Relaxed point defects in ScNiB4 (Cmmm)

Each is one defect in a periodic cell, named by the atoms that it adds and removes. Nearby atoms may have rearranged, and its site needn't be the most stable one. Unless it was free, the lattice is the bulk crystal's, which may come from another functional.

One interstitial H atom (B16HNi4Sc4), relaxed in r2SCAN with the lattice free:
25
Lattice="0 0 6.4993 0.0042 -9.1166 0 3.565 13.6733 -3.2497" pbc="T T T"
B 1.957 5.997 -1.652
B 2.683 9.115 -1.652
B 1.959 3.122 -1.616
B 3.557 5.422 -1.643
B 3.556 12.809 -1.644
Sc 0.024 -6.381 -0.008
Sc 0.061 -2.772 0.001
Ni 1.254 -0.046 -0.034
Ni 2.305 4.597 -0.034
Sc 3.498 7.323 0.001
Sc 3.535 10.932 -0.008
B 0.87 -4.564 1.606
B 1.597 -1.439 1.609
B 1.594 1.414 1.581
B 1.965 3.137 1.581
B 3.568 5.415 1.606
B 1.962 5.99 1.609
B 2.689 9.115 1.606
H 1.78 2.276 2.667
Ni 1.261 -0.039 3.235
Ni 2.298 4.59 3.235
B 0.876 -4.564 4.847
B 1.602 -1.446 4.847
B 0.002 -0.871 4.856
B 1.6 1.43 4.884
